Relaxed crystal structures

BaPoO3 (R-3c), relaxed in r2SCAN+rVV10:
{"group": "R-3c", "cell": {"a": 6.223, "c": 15.022}, "sites": [["Ba", "6a", 0, 0, 0.25], ["Po", "6b", 0, 0, 0], ["O", "18e", 0.4368, 0, 0.25]]}

BaTeO3 (R3m), relaxed in r2SCAN+rVV10:
{"group": "R3m", "cell": {"a": 6.346, "c": 7.309}, "sites": [["Ba", "3a", 0, 0, 0.52], ["Te", "3a", 0, 0, 0.0204], ["O", "9b", 0.1467, -0.1467, 0.8807]]}

TlNbO3 (R-3), relaxed in r2SCAN+U+rVV10:
{"group": "R-3", "cell": {"a": 5.352, "c": 20.602}, "sites": [["Tl", "6c", 0, 0, 0.3753], ["Nb", "6c", 0, 0, 0.1749], ["O", "18f", 0.3367, 0.0588, 0.2207]]}
